Relaxed structures from a DFT study of atomic Mo adsorbed on Mo(321) precovered with 7.2 Cl per nm²

They can include metastable forms and reference structures, such as a clean host or a free molecule. Learned potentials proposed many of the starting structures, and made any amorphous part.

A slab (Cl8Mo67), relaxed in rev-vdW-DF2 with the first 30 atoms held:
75
Lattice="9.9571 0 0 -1.9914 11.1768 0 0 0 22.5" pbc="T T F"
Mo 0 0 6
Mo 7.966 1.863 6
Mo 5.974 3.726 6
Mo 3.983 5.588 6
Mo 1.991 7.451 6
Mo 0 9.314 6
Mo 2.987 0.532 6.841
Mo 0.996 2.395 6.841
Mo 8.961 4.258 6.841
Mo 6.97 6.121 6.841
Mo 4.978 7.983 6.841
Mo 2.987 9.846 6.841
Mo 5.974 1.065 7.683
Mo 3.983 2.927 7.683
Mo 1.991 4.79 7.683
Mo 0 6.653 7.683
Mo 7.966 8.516 7.683
Mo 5.974 10.379 7.683
Mo 8.961 1.597 8.525
Mo 6.97 3.46 8.525
Mo 4.978 5.322 8.525
Mo 2.987 7.185 8.525
Mo 0.996 9.048 8.525
Mo -0.996 10.911 8.525
Mo 3.983 0.266 9.366
Mo 1.991 2.129 9.366
Mo 0 3.992 9.366
Mo 7.966 5.854 9.366
Mo 5.974 7.717 9.366
Mo 3.983 9.58 9.366
Mo 6.988 0.809 10.226
Mo 4.997 2.651 10.203
Mo 3.007 4.512 10.216
Mo 1.017 6.39 10.204
Mo -0.995 8.252 10.188
Mo 6.976 10.105 10.212
Mo 4.023 6.9 11.034
Mo 2.024 8.773 11.045
Mo 0.048 1.314 11.07
Mo 8.003 3.172 11.071
Mo 6.023 5.025 11.064
Mo 0.02 10.625 11.066
Mo 3.018 1.83 11.921
Mo 1.015 3.744 11.869
Mo -0.952 5.554 11.938
Mo 6.991 7.454 11.867
Mo 5.019 9.297 11.879
Mo 3 11.169 11.873
Mo 7.99 0.494 12.708
Mo 4.027 4.223 12.712
Mo 0.021 7.947 12.689
Mo 5.966 2.308 12.797
Mo 2.047 6.036 12.797
Mo 7.956 9.794 12.805
Mo 1.002 1.184 13.481
Mo 7.006 4.889 13.504
Mo 5.011 6.627 13.497
Mo 3.016 8.492 13.463
Mo 8.947 2.84 13.556
Mo 1.015 10.314 13.649
Mo 3.962 1.605 14.327
Mo 2.042 3.427 14.321
Mo 5.904 9.021 14.299
Mo 3.924 10.828 14.305
Mo 0.092 5.398 14.371
Mo 7.861 7.107 14.366
Mo 1.012 7.783 14.88
Cl 6.905 3.046 15.115
Cl -1.112 10.561 15.127
Cl 0.089 3.473 15.946
Cl 5.843 7.075 15.931
Cl 2.06 10.888 16.032
Cl 5.5 10.54 16.195
Cl 3.497 3.066 16.27
Cl -0.659 6.754 16.473

A slab (Cl8Mo67), relaxed in rev-vdW-DF2 with the first 30 atoms held:
75
Lattice="9.9571 0 0 -1.9914 11.1768 0 0 0 22.5" pbc="T T F"
Mo 0 0 6
Mo 7.966 1.863 6
Mo 5.974 3.726 6
Mo 3.983 5.588 6
Mo 1.991 7.451 6
Mo 0 9.314 6
Mo 2.987 0.532 6.841
Mo 0.996 2.395 6.841
Mo 8.961 4.258 6.841
Mo 6.97 6.121 6.841
Mo 4.978 7.983 6.841
Mo 2.987 9.846 6.841
Mo 5.974 1.065 7.683
Mo 3.983 2.927 7.683
Mo 1.991 4.79 7.683
Mo 0 6.653 7.683
Mo 7.966 8.516 7.683
Mo 5.974 10.379 7.683
Mo 8.961 1.597 8.525
Mo 6.97 3.46 8.525
Mo 4.978 5.322 8.525
Mo 2.987 7.185 8.525
Mo 0.996 9.048 8.525
Mo -0.996 10.911 8.525
Mo 3.983 0.266 9.366
Mo 1.991 2.129 9.366
Mo 0 3.992 9.366
Mo 7.966 5.854 9.366
Mo 5.974 7.717 9.366
Mo 3.983 9.58 9.366
Mo 7.002 0.791 10.207
Mo 4.998 2.669 10.201
Mo 2.996 4.533 10.168
Mo 0.991 6.397 10.23
Mo -0.987 8.267 10.22
Mo 6.989 10.129 10.232
Mo 4.019 6.903 11.042
Mo 0.042 1.306 11.093
Mo 8.017 3.177 11.072
Mo 6.006 5.054 11.051
Mo 2.03 8.758 11.073
Mo 0.031 10.61 11.082
Mo 3.017 1.85 11.809
Mo 1.016 3.727 11.906
Mo -0.984 5.614 11.862
Mo 6.978 7.459 11.886
Mo 5.013 9.324 11.912
Mo 3.002 11.17 11.882
Mo 5.989 2.332 12.701
Mo 3.985 4.251 12.723
Mo 1.985 6.05 12.716
Mo 7.962 0.486 12.819
Mo 0.019 7.894 12.816
Mo 8.003 9.751 12.823
Mo 1.06 1.077 13.504
Mo 8.983 3.077 13.507
Mo 6.946 4.759 13.504
Mo 2.977 8.491 13.453
Mo 1.012 10.496 13.5
Mo 4.958 6.702 13.562
Mo 4.046 1.611 14.283
Mo 2.098 3.437 14.265
Mo 7.945 7.134 14.303
Mo 5.818 9.01 14.333
Mo -0.061 5.258 14.433
Mo 3.96 10.924 14.357
Mo 4.984 4.039 15.005
Cl 9.054 1.287 15.15
Cl 1.142 8.648 15.136
Cl 7.96 9.365 15.478
Cl 4.512 6.147 16.023
Cl 5.399 1.893 16.304
Cl 1.35 4.417 16.308
Cl 8.622 6.114 16.404
Cl 4.723 9.815 16.404

A slab (Cl8Mo67), relaxed in rev-vdW-DF2 with the first 30 atoms held:
75
Lattice="9.9571 0 0 -1.9914 11.1768 0 0 0 22.5" pbc="T T F"
Mo 0 0 6
Mo 7.966 1.863 6
Mo 5.974 3.726 6
Mo 3.983 5.588 6
Mo 1.991 7.451 6
Mo 0 9.314 6
Mo 2.987 0.532 6.841
Mo 0.996 2.395 6.841
Mo 8.961 4.258 6.841
Mo 6.97 6.121 6.841
Mo 4.978 7.983 6.841
Mo 2.987 9.846 6.841
Mo 5.974 1.065 7.683
Mo 3.983 2.927 7.683
Mo 1.991 4.79 7.683
Mo 0 6.653 7.683
Mo 7.966 8.516 7.683
Mo 5.974 10.379 7.683
Mo 8.961 1.597 8.525
Mo 6.97 3.46 8.525
Mo 4.978 5.322 8.525
Mo 2.987 7.185 8.525
Mo 0.996 9.048 8.525
Mo -0.996 10.911 8.525
Mo 3.983 0.266 9.366
Mo 1.991 2.129 9.366
Mo 0 3.992 9.366
Mo 7.966 5.854 9.366
Mo 5.974 7.717 9.366
Mo 3.983 9.58 9.366
Mo 6.986 0.804 10.235
Mo 4.997 2.654 10.203
Mo 3.008 4.518 10.221
Mo 1.005 6.385 10.174
Mo -0.993 8.262 10.222
Mo 6.982 10.117 10.2
Mo 4.016 6.904 11.035
Mo 0.038 1.316 11.07
Mo 8.005 3.17 11.062
Mo 6.013 5.046 11.078
Mo 2.019 8.779 11.052
Mo 0.03 10.64 11.065
Mo 6.983 7.467 11.824
Mo 3.008 11.163 11.846
Mo 3.03 1.841 11.936
Mo 1.038 3.735 11.912
Mo -0.967 5.553 11.913
Mo 5.009 9.286 11.923
Mo 7.975 0.472 12.735
Mo 4.055 4.226 12.739
Mo 1.982 6.123 12.719
Mo -0.032 7.924 12.69
Mo 6.001 2.327 12.8
Mo 7.959 9.838 12.805
Mo 0.98 1.144 13.462
Mo 8.951 2.854 13.546
Mo 7.019 4.939 13.486
Mo 2.968 8.509 13.482
Mo 5.01 6.642 13.565
Mo 0.998 10.341 13.591
Mo 4.025 1.49 14.298
Mo 0.057 5.348 14.346
Mo 7.975 7.199 14.31
Mo 6.02 8.96 14.303
Mo 3.874 10.865 14.296
Mo 2.108 3.624 14.39
Mo 2.917 5.881 14.984
Cl 6.872 3.117 15.108
Cl -1.011 10.555 15.155
Cl 2.158 9.321 15.703
Cl 0.053 3.28 15.867
Cl 4.93 6.756 16.138
Cl 5.471 10.472 16.167
Cl -0.724 6.724 16.313
Cl 3.383 2.553 16.353

A slab (Cl8Mo67), relaxed in rev-vdW-DF2 with the first 30 atoms held:
75
Lattice="9.9571 0 0 -1.9914 11.1768 0 0 0 22.5" pbc="T T F"
Mo 0 0 6
Mo 7.966 1.863 6
Mo 5.974 3.726 6
Mo 3.983 5.588 6
Mo 1.991 7.451 6
Mo 0 9.314 6
Mo 2.987 0.532 6.841
Mo 0.996 2.395 6.841
Mo 8.961 4.258 6.841
Mo 6.97 6.121 6.841
Mo 4.978 7.983 6.841
Mo 2.987 9.846 6.841
Mo 5.974 1.065 7.683
Mo 3.983 2.927 7.683
Mo 1.991 4.79 7.683
Mo 0 6.653 7.683
Mo 7.966 8.516 7.683
Mo 5.974 10.379 7.683
Mo 8.961 1.597 8.525
Mo 6.97 3.46 8.525
Mo 4.978 5.322 8.525
Mo 2.987 7.185 8.525
Mo 0.996 9.048 8.525
Mo -0.996 10.911 8.525
Mo 3.983 0.266 9.366
Mo 1.991 2.129 9.366
Mo 0 3.992 9.366
Mo 7.966 5.854 9.366
Mo 5.974 7.717 9.366
Mo 3.983 9.58 9.366
Mo 6.983 0.805 10.245
Mo 4.999 2.647 10.191
Mo 3.002 4.53 10.212
Mo 1.011 6.397 10.186
Mo -0.99 8.26 10.222
Mo 6.983 10.118 10.206
Mo 4.012 6.901 11.034
Mo 0.027 1.314 11.078
Mo 7.999 3.165 11.072
Mo 6.013 5.039 11.082
Mo 2.034 8.775 11.052
Mo 0.035 10.632 11.074
Mo 1.02 3.718 11.845
Mo 6.988 7.464 11.824
Mo 4.993 0.016 11.898
Mo 3.011 1.856 11.894
Mo -0.969 5.555 11.917
Mo 5.005 9.291 11.919
Mo 4.035 4.197 12.69
Mo -0.016 7.924 12.713
Mo 7.979 0.442 12.753
Mo 5.956 2.326 12.824
Mo 1.991 6.116 12.772
Mo 7.955 9.82 12.795
Mo 1.007 1.121 13.497
Mo 7.016 4.928 13.488
Mo 4.979 6.625 13.536
Mo 2.953 8.583 13.485
Mo 1.002 10.349 13.466
Mo 8.979 2.864 13.559
Mo 1.993 3.463 14.288
Mo 0.074 5.355 14.327
Mo 7.969 7.177 14.309
Mo 5.981 8.928 14.302
Mo 3.96 1.625 14.374
Mo 3.883 10.829 14.379
Mo 3.064 5.759 14.966
Cl 6.906 3.099 15.094
Cl -0.879 10.493 15.161
Cl 0.069 3.321 15.925
Cl 4.966 7.004 16.102
Cl 5.63 10.471 16.139
Cl 3.537 3.511 16.249
Cl -0.702 6.724 16.296
Cl 4.589 0.366 16.376
